Relaxed structures: amorphous BaZrO3 on 4H-SiC

The learned potential PET-MAD made the insulator by melting and quenching. DFT then relaxed each cell, the stacks only partly.

A cell of the glass alone (19 Ba, 57 O and 19 Zr atoms), relaxed in r2SCAN:
95
Lattice="12.0489 0.141 -0.0717 0.141 12.1396 0.0809 -0.0717 0.0809 12.255" pbc="T T T"
O 7.321 10.293 0.034
Ba 3.151 0.112 0.062
O 11.061 5.877 0.055
O 11.226 9.412 0.101
O 0.434 2.241 0.192
Zr 12.11 7.672 0.194
O 5.964 7.877 0.463
Zr 5.253 5.975 0.624
Zr 7.805 4.022 0.905
Ba 8.81 8.393 0.938
O 1.863 7.73 1.133
Zr 5.703 9.834 1.281
O 9.97 3.475 1.375
O 7.364 2.156 1.594
O 6.013 4.508 1.884
O 8.592 5.694 1.938
Zr 10.656 5.359 1.996
O 11.076 7.468 2.099
O 5.2 11.67 2.059
O 11.114 0.905 2.291
Zr 0.438 2.151 2.264
Ba 12.151 10.779 2.313
O 0.424 4.251 2.404
O 4.353 6.491 2.446
O 2.221 1.286 2.47
Ba 5.047 2.167 2.689
O 4.034 9.336 2.684
O 7.073 9.38 2.846
Zr 2.815 7.607 2.978
Ba 9.08 1.714 3.531
Ba 6.672 6.471 3.638
O 1.045 8.623 3.667
O 10.171 9.788 3.653
O 10.916 5.784 4.069
O 1.937 5.927 4.108
Zr 10.978 7.976 4.111
Zr 4.887 10.826 4.079
O 0.158 2.506 4.414
O 8.947 7.714 4.602
Zr 8.232 9.749 4.572
O 4.977 0.563 4.674
Zr 0.585 4.462 4.69
O 8.524 11.738 4.929
O 0.799 11.089 5.026
O 3.315 7.813 5.12
Ba 2.281 1.016 5.203
O 6.186 9.969 5.321
O 3.403 10.589 5.37
O 7.878 3.383 5.479
O 5.246 5.133 5.541
Zr 1.676 9.393 5.451
O 2.354 3.879 5.744
Zr 3.29 5.701 5.719
O 11.864 8.586 5.88
Ba 9.428 5.628 6.237
Ba 10.778 11.191 6.382
O 11.891 5.01 6.498
Zr 6.443 3.899 6.636
O 8.533 9.605 6.636
Ba 6.786 12.038 6.822
Ba 4.687 8.747 7.168
O 3.183 6.318 7.558
O 2.029 9.478 7.623
O 5.683 2.472 7.872
O 7.239 5.112 7.886
O 0.421 0.257 7.958
O 3.518 0.308 8.054
Ba 0.548 2.967 8.087
Ba 0.327 7.21 8.158
O 9.712 7.217 8.206
Zr 8.87 8.99 8.517
Zr 2.068 11.286 8.511
O 10.462 10.043 8.712
O 6.994 10.287 8.98
Zr 4.198 1.887 9.104
O 2.836 3.238 9.378
Ba 4.903 5.472 9.405
O 5.123 8.064 9.648
O 11.16 3.772 10.061
Ba 8.896 5.644 10.113
O 8.15 8.258 10.429
O 1.961 11.024 10.433
Zr 6.411 9.295 10.6
Ba 11.382 11.279 10.609
O 0.756 7.21 10.719
O 4.807 1.408 10.867
Ba 2.995 8.442 11.044
O 9.837 0.988 11.173
O 8.471 3.373 11.396
Ba 1.369 4.566 11.522
Zr 10.438 2.763 11.632
O 3.707 5.764 11.629
Ba 7.312 0.812 11.681
O 6.698 5.334 11.723
O 4.696 10.242 11.734

A cell of the glass alone (19 Ba, 57 O and 19 Zr atoms), relaxed in r2SCAN:
95
Lattice="12.3199 -0.0724 0.1307 -0.0724 12.3234 -0.0998 0.1307 -0.0998 11.68" pbc="T T T"
O 2.413 10.304 -0.033
Ba 4.546 6.232 0.054
O 11.92 11.181 0.155
Ba 10.008 0.543 0.282
O 7.262 5.764 0.5
Zr 11.046 9.316 0.53
O 0.915 2.135 0.62
O 10.517 3.316 0.63
Zr 8.231 7.424 0.972
Zr 3.938 11.309 1.119
O 9.729 10.393 1.532
Ba 3.391 2.338 1.608
Ba 7.191 10.884 1.558
O 2.144 12.229 1.7
O 0.367 5.068 1.827
O 5.21 0.516 1.913
Zr 11.927 3.097 1.948
O 9.767 6.253 1.852
Ba 8.455 3.977 2.003
O 11.807 8.194 2.021
O 8.139 1.325 2.261
O 4.454 9.953 2.357
O 3.702 6.776 2.543
O 7.669 8.246 2.668
Ba 1.998 8.737 2.695
O 10.886 1.633 3.013
Zr 11.419 6.408 3.156
Zr 6.179 1.359 3.526
O 5.019 2.971 3.501
Ba 2.423 5.091 3.645
O 10.709 4.385 3.738
Ba 5.442 8.098 3.776
Ba 0.562 0.019 3.934
O 0.927 2.776 3.915
O 7.616 11.861 4.008
Zr 9.163 0.943 4.065
O 0.81 6.801 4.13
Ba 9.503 9.508 4.077
O 7.793 2.401 4.703
O 10.459 7.183 4.693
O 10.39 11.829 4.73
O 5.113 0.523 4.926
O 1.49 10.145 4.912
Zr 11.58 3.223 5.113
Ba 8.539 5.922 5.446
Ba 3.78 2.201 5.928
O 7.599 8.465 5.853
O 4.204 9.053 5.863
O 10.293 1.91 5.958
Ba 6.152 11.058 6.156
Zr 2.626 9.983 6.461
O 12.054 4.352 6.577
Ba 12.082 7.126 6.703
Zr 7.741 2.534 6.83
Zr 10.297 12.069 6.803
O 0.099 0.343 6.857
O 8.297 0.424 6.904
O 10.076 10.084 6.89
O 5.862 3.01 6.956
O 8.741 4.171 7.201
O 3.105 11.88 7.225
Zr 8.577 8.756 7.509
O 9.592 7.067 7.628
O 1.855 8.736 7.838
Ba 4.641 7.306 8.086
Zr 1.488 0.436 8.258
O 7.675 10.51 8.326
O 2.486 2.184 8.474
Ba 10.785 2.973 8.573
O 5.81 0.248 8.811
O 7.115 8.055 8.844
O 10.075 0.336 8.899
O 4.769 9.787 8.922
O 7.885 2.23 9.007
Zr 8.02 0.193 9.06
O 5.63 5.387 9.379
Ba 8.01 5.702 9.433
O 1.94 11.185 9.417
Ba 5.265 2.927 9.474
Zr 4.198 11.64 9.479
O 0.388 4.143 9.83
O 0.603 1.032 9.981
Zr 1.996 9.008 9.957
Zr 6.663 9.743 10.004
O 3.176 7.522 10.218
Zr 1.711 2.87 10.349
O 0.274 8.436 10.648
O 7.901 11.5 10.711
O 3.431 0.622 10.998
O 5.265 10.937 11.144
O 3.289 3.728 11.18
Ba 11.811 5.936 11.412
O 9.88 7.919 11.368
Zr 1.435 12.09 11.432
O 7.035 8.614 11.59

A cell of the glass alone (19 Ba, 57 O and 19 Zr atoms), relaxed in r2SCAN:
95
Lattice="11.955 -0.2129 -0.0877 -0.2129 11.4624 0.0574 -0.0877 0.0574 12.4461" pbc="T T T"
Zr 11.805 2.673 -0.023
O 11.351 0.483 0.353
O 0.195 4.811 0.379
Ba 10.388 6.774 0.383
Zr 6.438 0.477 0.652
O 9.906 2.719 0.772
O 5.058 6.197 0.954
O 2.962 0.357 1.192
O 8.073 6.246 1.269
O 5.302 10.322 1.282
O 8.413 0.248 1.374
Ba 0.636 10.054 1.467
Zr 10.215 0.995 1.943
Zr 2.395 2.239 1.953
O 3.357 3.933 1.955
Ba 7.756 3.657 2.125
O 0.458 2.413 2.333
O 5.828 1.333 2.352
O 2.857 9.543 2.713
Zr 3.998 11.098 2.833
Ba 0.476 5.414 2.857
Zr 4.403 5.668 2.894
O 11.283 7.806 2.877
O 10.706 10.822 3.22
O 3.014 1.236 3.625
O 9.445 2.001 3.625
Ba 7.555 6.903 3.602
O 5.8 4.562 3.714
O 5.117 7.333 3.679
O 2.68 5.901 3.961
Ba 7.643 11.068 4.038
Zr 10.787 9.033 4.305
O 8.63 4.708 4.583
O 8.789 8.834 4.579
O 4.804 10.827 4.733
Ba 4.992 2.425 4.815
O 11.653 3.933 4.868
Ba 3.273 8.414 4.96
Ba 0.665 1.078 5.052
Zr 9.849 3.238 5.211
O 0.571 9.792 5.435
O 6.933 0.971 5.947
Ba 1.78 4.869 6.162
O 10.578 8.099 6.278
O 10.592 1.676 6.426
O 9.081 10.835 6.37
Ba 7.024 4.979 6.651
O 6.668 9.255 6.712
Zr 5.511 10.95 6.748
Zr 8.684 8.925 6.839
O 4.432 4.087 6.863
O 1.738 7.341 6.932
O 2.013 2.414 7.002
O 8.544 3.14 6.987
Zr 0.393 8.709 7.231
Zr 8.72 1.072 7.293
O 4.044 9.537 7.548
O 4.418 0.687 7.839
O 8.295 7.049 7.966
Zr 3.576 2.868 8.216
O 6.919 0.036 8.437
O 0.925 10.344 8.439
Ba 3.8 6.773 8.57
Ba 0.133 1.498 8.701
O 9.058 9.406 8.793
O 11.639 7.604 8.941
Zr 2.95 10.545 8.871
O 9.486 1.188 9.089
O 2.785 4.432 9.246
O 5.398 2.834 9.41
Ba 6.446 8.973 9.489
O 2.709 1.282 9.64
Zr 9.524 7.477 9.589
Zr 5.705 0.948 9.824
O 2.581 8.652 9.763
Ba 8.766 3.433 10.288
Ba 0.556 5.458 10.335
O 10.003 5.701 10.359
O 11.411 2.913 10.509
O 4.246 10.784 10.467
Zr 0.636 8.96 10.564
O 5.207 7.012 10.747
O 8.021 7.63 11.057
O 10.641 8.76 11.125
Ba 9.296 10.985 11.056
O 7.178 0.593 11.182
O 1.423 10.673 11.383
Zr 2.908 0.771 11.578
Ba 4.215 4.13 11.669
O 6.835 4.474 11.819
O 4.828 1.51 11.898
Zr 6.694 6.368 12.144
O 1.1 7.812 12.069
O 1.906 2.434 12.281
Ba 3.696 8.473 12.42

A cell of the glass alone (19 Ba, 57 O and 19 Zr atoms), relaxed in r2SCAN:
95
Lattice="12.533 -0.0098 -0.1139 -0.0098 12.0821 -0.0557 -0.1139 -0.0557 12.1064" pbc="T T T"
O 7.525 0.64 0.012
O 1.702 2.944 0.124
Zr 5.363 0.764 0.199
Ba 0.774 11.307 0.287
Zr 12.179 7.28 0.517
O 9.124 2.716 0.756
O 11.664 5.255 0.751
O 3.363 0.751 0.881
Ba 5.685 5.145 0.857
O 11.029 0.383 0.956
O 10.485 7.925 1.146
O 3.441 9.891 1.177
Zr 9.1 0.348 1.356
Ba 6.179 8.99 1.525
Zr 2.493 8.134 1.591
O 4.066 6.967 1.712
Zr 2.534 2.454 1.807
O 0.479 9.14 1.793
O 5.605 11.604 1.781
O 8.429 10.795 2.101
O 3.786 3.907 2.209
O 7.903 5.33 2.182
O 1.066 6.401 2.183
O 6.594 2.659 2.611
Zr 12.323 4.799 2.614
Zr 3.713 11.469 2.574
Zr 8.487 3.38 2.665
O 0.829 3.087 2.802
O 1.629 11.682 2.934
O 9.045 1.345 3.115
O 10.57 3.887 3.22
Ba 9.838 9.028 3.331
O 3.817 1.424 3.359
O 7.234 8.064 3.594
O 2.493 8.613 3.632
Ba 11.598 1.326 3.693
Zr 0.867 9.901 3.742
Zr 4.919 3.091 4.002
Ba 3.07 5.873 4.013
Ba 6.904 0.085 4.074
Zr 7.612 6.235 4.083
O 11.697 10.964 4.227
O 5.804 4.936 4.306
O 4.385 11.054 4.4
O 8.407 4.061 4.616
O 12.276 5.396 4.581
O 12.128 8.485 4.626
O 9.517 6.527 4.742
O 3.365 3.528 5.218
Zr 10.382 4.472 5.38
Ba 2.513 0.766 5.519
O 6.073 2.374 5.563
O 1.467 10.339 5.711
O 11.329 2.825 5.857
Zr -0.041 7.009 5.992
Ba 3.594 9.015 6.014
Zr 7.003 4.121 6.184
O 7.094 6.169 6.181
O 9.788 10.11 6.17
Zr 11.724 10.196 6.17
O 1.847 6.775 6.37
O 8.95 3.871 7.033
O 11.145 5.786 6.995
Ba 9.035 7.79 6.972
O 11.937 8.435 7.315
O 12.234 11.814 7.316
Ba 1.963 4.197 7.448
Ba 10.438 1.618 7.941
O 2.415 1.409 8.058
O 6.551 4.117 8.156
O 3.871 8.392 8.534
Zr 1.061 0.202 8.912
Ba 4.768 2.297 9.032
Zr 8.445 4.29 9.016
Zr 11.252 5.786 9.112
O 9.052 6.226 9.078
Ba 5.452 6.43 9.074
Ba 1.333 8.189 9.176
O 3.694 4.579 9.333
O 0.658 5.491 9.266
O 10.534 3.996 9.547
O 8.377 2.234 9.618
O 12.318 1.146 9.866
O 1.648 10.742 9.94
O 4.959 -0.02 10.577
Ba 4.162 9.695 10.598
O 11.383 7.106 10.657
O 7.584 4.518 10.908
Ba 2.226 5.1 11.282
Zr 7.639 2.528 11.406
O 6.153 7.547 11.441
O 5.598 2.608 11.646
Ba 11.517 2.718 11.713
Ba 8.686 6.769 11.713
O 1.528 7.687 11.839

A cell of the glass alone (19 Ba, 57 O and 19 Zr atoms), relaxed in r2SCAN:
95
Lattice="12.1245 -0.0199 -0.3479 -0.0199 11.9147 -0.0214 -0.3479 -0.0214 12.1849" pbc="T T T"
O 6.221 7.142 -0.051
O 7.442 0.572 0.022
Ba 7.872 4.971 0.074
O 2.937 8.598 0.147
O 0.657 6.862 0.174
O 4.472 1.399 0.286
O 10.659 0.76 0.383
O 1.841 11.281 0.552
O 10.102 6.195 0.751
O 2.317 3.655 1.042
O 5.411 4.003 0.963
O 10.591 8.867 1.076
O 8.687 2.79 1.25
Ba 4.476 6.367 1.622
Ba 1.192 1.456 1.91
Ba 6.22 1.613 2.12
Ba 1.26 9.194 2.209
O 11.609 3.353 2.645
Ba 1.022 5.38 2.631
Zr 9.941 7.275 2.6
Ba 9.764 11.159 2.65
Zr 9.693 3.502 2.795
O 9.119 5.401 3.239
O 11.692 7.34 3.397
O 8.867 8.669 3.411
O 2.874 7.497 3.484
O 0.202 11.319 3.529
O 6.762 11.856 4.028
O 2.879 0.802 4.083
O 8.738 2.542 4.231
O 4.833 5.237 4.302
Zr 1.267 0.208 5.026
O 2.045 5.059 4.963
Ba 7.202 4.695 5.059
Zr 3.493 6.514 5.065
O 9.357 11.606 5.178
Ba 3.561 2.974 5.341
Zr 7.727 1.032 5.4
O 6.165 2.438 5.611
Ba 8.11 9.504 5.692
Ba 4.608 11.203 5.746
O 0.419 1.78 5.804
O 5.129 7.633 6.096
Ba 0.302 8.296 6.103
O 1.494 10.604 6.257
Ba 0.173 4.122 6.566
O 2.495 7.179 6.821
O 6.881 11.57 6.832
Ba 10.969 0.469 7.118
O 10.106 7.826 7.099
O 3.058 0.741 7.359
O 8.609 1.561 7.354
O 8.233 4.364 7.627
O 2.525 3.584 7.827
Zr 4.154 7.904 7.83
O 3.674 9.822 7.764
Ba 5.801 3.433 8.226
Ba 7.85 6.73 8.255
O -0.128 10.007 8.269
Zr 2.022 10.857 8.304
O 11.022 3.222 8.355
O 4.417 5.655 8.364
O 9.05 10.316 8.436
Zr 7.775 0.043 8.655
Zr 9.158 2.989 8.747
Zr 10.446 8.932 8.656
O 0.986 0.618 9.14
Zr 2.613 1.836 9.053
Zr 2.614 5.135 9.248
O 5.799 8.004 9.201
O 0.86 6.053 9.652
O 3.147 7.338 9.703
O 6.293 11.126 9.672
O 9.504 0.828 9.803
O 7.057 1.736 9.763
O 3.394 -0.023 10.034
O 6.628 5.281 9.98
O 4.381 2.393 10.068
O 1.883 9.739 10.056
O 9.271 7.788 10.169
O 1.94 3.348 10.368
Zr 5.141 6.493 10.381
O 11.69 8.75 10.39
Ba 11.645 11.438 10.654
O 9.259 3.42 10.778
Zr 1.471 7.819 10.804
Zr 5.386 0.637 10.853
O 3.618 5.226 11.088
Ba -0.25 4.239 11.197
Ba 6.939 9.389 11.375
Zr 2.981 10.564 11.624
Zr 8.77 1.566 11.656
Zr 10.549 7.611 11.759
Zr 3.554 3.28 12.035
O 4.9 10.719 11.992

A cell of the glass alone (19 Ba, 57 O and 19 Zr atoms), relaxed in r2SCAN:
95
Lattice="12.0389 0.249 -0.0867 0.249 12.5705 0.2293 -0.0867 0.2293 12.057" pbc="T T T"
O 7.003 9.912 0.168
Zr 4.015 0.097 0.331
Ba 0.792 7.315 0.443
O 2.249 9.518 0.491
O 3.752 2.035 0.648
O 5.251 5.424 0.658
O 10.771 9.243 0.855
Ba 0.483 1.015 1.096
Ba 9.834 4.832 1.227
O 4.562 10.771 1.359
O 11.267 11.709 1.573
O 8.058 6.722 1.913
Ba 2.96 4.239 2.032
O 10.66 2.561 2.243
O 7.432 3.987 2.225
Ba 8.958 0.561 2.255
Zr 6.299 5.846 2.292
Zr 2.743 10.335 2.272
O 2.729 12.351 2.327
O 0.141 4.953 2.512
O 5.339 7.737 2.55
O 2.286 6.828 2.646
Zr 11.163 9.978 2.685
Ba 6.354 10.101 3.117
O 1.513 2.292 3.277
O 11.306 7.973 3.424
O 0.992 10.124 3.366
O 9.541 10.705 3.595
Zr 11.737 3.477 3.747
O 4.535 5.422 3.805
O 3.672 9.505 3.849
Zr 2.861 0.798 3.92
Zr 0.72 6.406 3.92
O 7.425 1.647 3.956
Zr 3.841 7.401 3.97
O 5.089 12.651 4.002
Zr 7.846 3.664 4.114
O 9.733 4.325 4.322
O 7.067 5.561 4.386
Ba 9.055 7.056 4.572
O 3.893 2.219 4.958
Zr 5.751 1.382 5.052
O 0.509 4.833 5.16
O 1.999 7.385 5.225
O 7.739 9.222 5.219
O 11.66 2.426 5.393
O 6.359 3.356 5.611
O 2.208 12.451 5.576
Zr 9.305 10.455 5.672
Zr 5.411 5.234 5.821
O 4.722 7.295 5.811
Ba 1.737 9.903 5.763
O 11.146 9.991 6.235
O 9.073 12.363 6.228
O 5.877 0.293 6.736
Ba 2.127 2.984 6.689
Ba 11.766 12.856 6.787
Ba 10.851 4.295 7.029
O 3.868 4.761 6.975
O 9.555 6.638 7.216
O 6.562 5.926 7.375
Ba 6.449 8.678 7.438
Ba 2.581 6.676 7.619
O 8.555 10.177 7.589
Zr 7.773 12.06 7.862
O 11.685 2.049 8.352
Zr 8.222 5.93 8.46
O 0.82 5.042 8.554
Ba 10.378 8.84 8.706
O 1.613 11.943 8.908
Ba 4.328 12.377 8.921
O 8.108 0.494 9.147
O 2.708 2.08 9.146
O 9.015 4.272 9.14
O 6.527 11.031 9.191
O 7.95 7.523 9.554
Zr 1.017 1.191 9.709
O 3.186 9.553 9.777
Ba 9.644 2.091 10.198
Zr 0.522 4.681 10.475
O 12.06 9.912 10.51
O 9.217 10.44 10.544
Zr 1.761 10.632 10.549
Ba 4.282 3.838 10.841
O 0.267 2.742 11.02
Zr 7.465 11.607 11.003
O 11.944 12.68 10.985
O 11.19 6.104 11.183
O 2.702 12.457 11.344
O 2.146 5.297 11.372
O 5.742 12.849 11.372
Zr 10.675 11.251 11.703
Ba 8.588 8.265 11.902
Ba 4.71 8.759 11.948
O 8.991 12.585 12.06

A periodic stack with two interfaces, and hydrogen caps where the channel is cut (18 Ba, 120 C, 24 H, 66 O, 120 Si and 18 Zr atoms), relaxed in r2SCAN:
366
Lattice="9.2284 5.328 0 -9.2284 5.328 0 0 0 48.8008" pbc="T T T"
Si -4.585 2.689 -0.004
Si 1.568 8.007 0.44
C -0.016 1.738 0.559
C -3.069 1.796 0.623
C 3.07 1.778 0.598
C 1.521 4.426 0.593
C 7.681 4.441 0.644
C -4.597 4.459 0.612
C -1.536 4.482 0.638
C 4.597 4.464 0.56
C -3.099 7.117 0.612
C -0.005 7.121 0.588
C -7.639 4.459 0.677
C 3.102 7.106 0.653
Si -3.071 1.78 2.497
Si -0.009 1.766 2.474
Si 3.08 1.777 2.489
Si -4.605 4.448 2.497
Si -1.538 4.444 2.505
Si 1.535 4.428 2.483
Si 4.609 4.439 2.468
Si 7.68 4.444 2.506
Si -3.087 7.108 2.497
Si -0.009 7.101 2.542
Si -7.677 4.455 2.567
Si 3.091 7.098 2.557
C -1.538 0.888 3.142
C 1.538 0.888 3.142
C -6.152 3.552 3.142
C -3.076 3.552 3.142
C 0 3.552 3.142
C 3.076 3.552 3.142
C 6.152 3.552 3.142
C -4.614 6.216 3.142
C -1.538 6.216 3.142
C 1.538 6.216 3.142
C 4.614 6.216 3.142
C 0 8.88 3.142
Si -1.538 0.888 5.036
Si 1.538 0.888 5.036
Si -6.152 3.552 5.036
Si -3.076 3.552 5.036
Si 0 3.552 5.036
Si 3.076 3.552 5.036
Si 6.152 3.552 5.036
Si -4.614 6.216 5.036
Si -1.538 6.216 5.036
Si 1.538 6.216 5.036
Si 4.614 6.216 5.036
Si 0 8.88 5.036
C -3.076 1.776 5.666
C 0 1.776 5.666
C 3.076 1.776 5.666
C -7.69 4.44 5.666
C -4.614 4.44 5.666
C -1.538 4.44 5.666
C 1.538 4.44 5.666
C 4.614 4.44 5.666
C 7.69 4.44 5.666
C -3.076 7.104 5.666
C 0 7.104 5.666
C 3.076 7.104 5.666
Si -3.076 1.776 7.554
Si 0 1.776 7.554
Si 3.076 1.776 7.554
Si -7.69 4.44 7.554
Si -4.614 4.44 7.554
Si -1.538 4.44 7.554
Si 1.538 4.44 7.554
Si 4.614 4.44 7.554
Si 7.69 4.44 7.554
Si -3.076 7.104 7.554
Si 0 7.104 7.554
Si 3.076 7.104 7.554
C 0 0 8.178
C -4.614 2.664 8.178
C -1.538 2.664 8.178
C 1.538 2.664 8.178
C 4.614 2.664 8.178
C -6.152 5.328 8.178
C -3.076 5.328 8.178
C 0 5.328 8.178
C 3.076 5.328 8.178
C 6.152 5.328 8.178
C -1.538 7.992 8.178
C 1.538 7.992 8.178
Si 0 0 10.071
Si -4.614 2.664 10.071
Si -1.538 2.664 10.071
Si 1.538 2.664 10.071
Si 4.614 2.664 10.071
Si -6.152 5.328 10.071
Si -3.076 5.328 10.071
Si 0 5.328 10.071
Si 3.076 5.328 10.071
Si 6.152 5.328 10.071
Si -1.538 7.992 10.071
Si 1.538 7.992 10.071
C -3.076 1.776 10.702
C 0 1.776 10.702
C 3.076 1.776 10.702
C -7.69 4.44 10.702
C -4.614 4.44 10.702
C -1.538 4.44 10.702
C 1.538 4.44 10.702
C 4.614 4.44 10.702
C 7.69 4.44 10.702
C -3.076 7.104 10.702
C 0 7.104 10.702
C 3.076 7.104 10.702
H -3.076 1.776 11.772
H 0 1.776 11.772
H 3.076 1.776 11.772
H -7.69 4.44 11.772
H -4.614 4.44 11.772
H -1.538 4.44 11.772
H 1.538 4.44 11.772
H 4.614 4.44 11.772
H 7.69 4.44 11.772
H -3.076 7.104 11.772
H 0 7.104 11.772
H 3.076 7.104 11.772
H -3.076 1.776 15.632
H 0 1.776 15.632
H 3.076 1.776 15.632
H -7.69 4.44 15.632
H -4.614 4.44 15.632
H -1.538 4.44 15.632
H 1.538 4.44 15.632
H 4.614 4.44 15.632
H 7.69 4.44 15.632
H -3.076 7.104 15.632
H 0 7.104 15.632
H 3.076 7.104 15.632
C -3.076 1.776 16.702
C 0 1.776 16.702
C 3.076 1.776 16.702
C -7.69 4.44 16.702
C -4.614 4.44 16.702
C -1.538 4.44 16.702
C 1.538 4.44 16.702
C 4.614 4.44 16.702
C 7.69 4.44 16.702
C -3.076 7.104 16.702
C 0 7.104 16.702
C 3.076 7.104 16.702
Si 0 0 17.333
Si -4.614 2.664 17.333
Si -1.538 2.664 17.333
Si 1.538 2.664 17.333
Si 4.614 2.664 17.333
Si -6.152 5.328 17.333
Si -3.076 5.328 17.333
Si 0 5.328 17.333
Si 3.076 5.328 17.333
Si 6.152 5.328 17.333
Si -1.538 7.992 17.333
Si 1.538 7.992 17.333
C 0 0 19.227
C -4.614 2.664 19.227
C -1.538 2.664 19.227
C 1.538 2.664 19.227
C 4.614 2.664 19.227
C -6.152 5.328 19.227
C -3.076 5.328 19.227
C 0 5.328 19.227
C 3.076 5.328 19.227
C 6.152 5.328 19.227
C -1.538 7.992 19.227
C 1.538 7.992 19.227
Si -3.076 1.776 19.85
Si 0 1.776 19.85
Si 3.076 1.776 19.85
Si -7.69 4.44 19.85
Si -4.614 4.44 19.85
Si -1.538 4.44 19.85
Si 1.538 4.44 19.85
Si 4.614 4.44 19.85
Si 7.69 4.44 19.85
Si -3.076 7.104 19.85
Si 0 7.104 19.85
Si 3.076 7.104 19.85
C -3.076 1.776 21.738
C 0 1.776 21.738
C 3.076 1.776 21.738
C -7.69 4.44 21.738
C -4.614 4.44 21.738
C -1.538 4.44 21.738
C 1.538 4.44 21.738
C 4.614 4.44 21.738
C 7.69 4.44 21.738
C -3.076 7.104 21.738
C 0 7.104 21.738
C 3.076 7.104 21.738
Si -1.538 0.888 22.369
Si 1.538 0.888 22.369
Si -6.152 3.552 22.369
Si -3.076 3.552 22.369
Si 0 3.552 22.369
Si 3.076 3.552 22.369
Si 6.152 3.552 22.369
Si -4.614 6.216 22.369
Si -1.538 6.216 22.369
Si 1.538 6.216 22.369
Si 4.614 6.216 22.369
Si 0 8.88 22.369
C -1.538 0.888 24.262
C 1.538 0.888 24.262
C -6.152 3.552 24.262
C -3.076 3.552 24.262
C 0 3.552 24.262
C 3.076 3.552 24.262
C 6.152 3.552 24.262
C -4.614 6.216 24.262
C -1.538 6.216 24.262
C 1.538 6.216 24.262
C 4.614 6.216 24.262
C 0 8.88 24.262
Si 0.015 7.098 24.845
Si 0.013 1.763 24.87
Si 3.072 1.778 24.944
Si -7.681 4.445 24.936
Si -4.621 4.442 24.946
Si -1.538 4.44 24.867
Si 1.547 4.437 24.917
Si 4.603 4.438 24.912
Si 7.689 4.445 24.857
Si -3.091 7.092 24.871
Si 3.079 7.109 24.916
Si 6.137 7.097 24.862
C 0.013 7.089 26.741
C 0 1.734 26.782
C 3.065 1.772 26.837
C -7.686 4.448 26.826
C -4.61 4.444 26.848
C -1.531 4.429 26.794
C 1.54 4.437 26.795
C 4.601 4.437 26.784
C 7.68 4.436 26.769
C -3.081 7.068 26.798
C 3.082 7.101 26.793
C 6.137 7.078 26.778
Si -1.538 2.63 27.017
Si -1.533 7.974 26.975
Si 0.021 5.319 27.422
Si 6.128 5.289 27.434
Si 1.555 8.001 27.417
Si -4.625 2.672 27.471
Si 1.518 2.664 27.485
Si 4.598 2.671 27.466
Si -3.071 5.29 27.532
Si 3.073 5.325 27.465
Si -0.007 10.614 27.508
Si -6.147 5.336 27.575
O 6.143 5.294 29.044
O -0.025 5.44 29.027
O 1.439 7.891 29.014
O -4.474 8.001 29.047
O 1.299 2.66 29.061
O -2.879 5.295 29.127
O 3.065 5.364 29.104
O 4.733 7.894 29.073
O -0.169 10.556 29.095
O -6.148 5.307 29.188
Ba -2.16 7.788 30.181
Zr 1.367 6.205 30.446
Zr 4.881 6.213 30.409
Ba -0.924 3.283 30.473
Ba 1.353 9.649 30.769
Ba 3.037 2.842 30.879
Ba -4.13 4.451 31.236
O 3.094 6.975 31.364
O -3.157 1.939 31.477
O 0.143 7.398 31.473
O 1.151 4.629 31.578
O 4.632 4.733 31.838
O -3.428 7.329 32.182
O -1.953 4.32 32.463
Zr 3.467 6.119 33.308
Zr 5.217 3.331 33.527
Ba -0.444 5.778 33.602
O 3.325 2.879 33.688
O 3.778 7.822 34.104
Ba -2.727 2.367 34.245
O 5.038 5.297 34.362
O 2.06 5.422 34.503
O 7.52 5.469 35.369
O -3.305 8.254 35.364
O 0.402 3.075 35.546
Zr 2.453 3.371 35.503
O -6.471 6.894 36.183
O -2.582 3.952 36.339
Zr 5.963 4.852 36.308
Ba 0.489 0.515 36.497
Ba 2.685 6.898 36.644
O 3.685 4.359 36.763
Ba -4.206 6.21 37.028
Zr -0.678 3.879 37.122
O 5.242 6.658 37.091
O 0.216 5.643 37.174
O -1.333 1.929 37.857
Zr -3.358 2.984 38.164
O -5.161 3.791 38.25
O 6.862 4.494 38.301
O 0.946 3.495 38.673
O -1.813 4.478 38.835
O 0.575 0.412 39.09
O -4.049 7.548 39.224
Ba 3.999 4.715 39.34
Zr 0.234 5.571 39.384
O -0.481 7.492 39.406
Zr 7.735 6.041 39.475
O 2.085 6.344 39.457
Zr -2.296 8.153 39.79
O -3.068 1.917 39.937
Ba 1.959 8.913 39.931
Zr 1.318 2.18 40.148
O 7.133 4.568 40.922
O -0.299 1.73 41.234
O 2.646 3.291 41.154
O -0.028 4.764 41.176
O -7.081 5.841 41.39
O -2.484 7.49 41.728
Ba -2.006 3.495 42.11
Ba -4.97 7.079 42.414
Zr -8.586 5.69 42.747
Zr -1.737 9.049 42.81
O 0.293 9.01 42.791
Ba 1.539 4.818 43.05
O 7.881 5.689 43.301
O -0.294 3.652 44.322
O 1.542 0.923 44.402
O -2.963 8.81 44.402
O 3.2 3.382 44.475
O -3.079 3.735 44.759
O 3.158 8.311 44.8
O -4.675 6.207 44.95
O -1.48 6.386 44.886
Ba 4.527 5.681 45.422
Ba -0.953 1.045 45.733
Zr 2.838 1.932 45.705
Zr -4.821 4.131 45.704
Zr -1.371 4.482 45.717
Zr -3.02 7.316 45.777
Ba 0.789 7.829 45.93
O 1.536 2.54 47.121
O -6.084 5.318 47.105
O -3.072 5.404 47.093
O -0.073 5.419 47.125
O 6.261 5.41 47.143
O 2.868 5.571 47.144
O -4.671 7.952 47.087
O -4.632 2.727 47.182
O -1.54 2.961 47.186
O -1.671 7.979 47.17
O 0.207 10.148 47.224
Si 4.59 2.685 48.75
Si -6.114 5.338 48.748
Si 0.002 5.316 48.741
Si 3.027 5.344 48.717
Si 6.167 5.355 48.742
Si 1.519 2.641 48.752
Si -1.547 2.718 48.795
Si -3.067 5.351 48.756
Si -1.589 8.03 48.795
Si 0.019 10.553 48.772
